Relaxed structures from a DFT study of a free-standing 0.46 nm thick (111) film of Mo3Si (Pm-3n); 7 atomic layers, both faces Si-terminated

They can include metastable forms, forms that only their symmetry keeps from distorting, and reference structures, such as a clean host or a free molecule. Many lattices were held, and may come from another functional.

A film (9 Mo and 4 Si atoms), relaxed in PBEsol:
13
Lattice="6.9143 0 0 3.4571 5.9879 0 0 0 19.2" pbc="T T F"
Si 0 0 7.758
Mo 7.947 2.534 8.422
Mo 5.135 3.827 8.422
Mo 7.661 5.615 8.422
Si 3.457 1.996 8.859
Mo 1.769 0 9.6
Mo 6.03 1.532 9.6
Mo 2.572 4.456 9.6
Si 6.914 3.992 10.341
Mo 4.204 0.373 10.778
Mo 1.678 2.161 10.778
Mo 4.49 3.454 10.778
Si 0 0 11.442

A film (9 Mo and 4 Si atoms), relaxed in r2SCAN:
13
Lattice="6.9143 0 0 3.4571 5.9879 0 0 0 19.2" pbc="T T F"
Si 0 0 7.745
Mo 7.956 2.534 8.405
Mo 5.131 3.819 8.405
Mo 7.656 5.623 8.405
Si 3.457 1.996 8.864
Mo 1.768 0 9.6
Mo 6.03 1.531 9.6
Mo 2.573 4.457 9.6
Si 6.914 3.992 10.336
Mo 4.199 0.365 10.795
Mo 1.673 2.169 10.795
Mo 4.499 3.454 10.795
Si 0 0 11.455
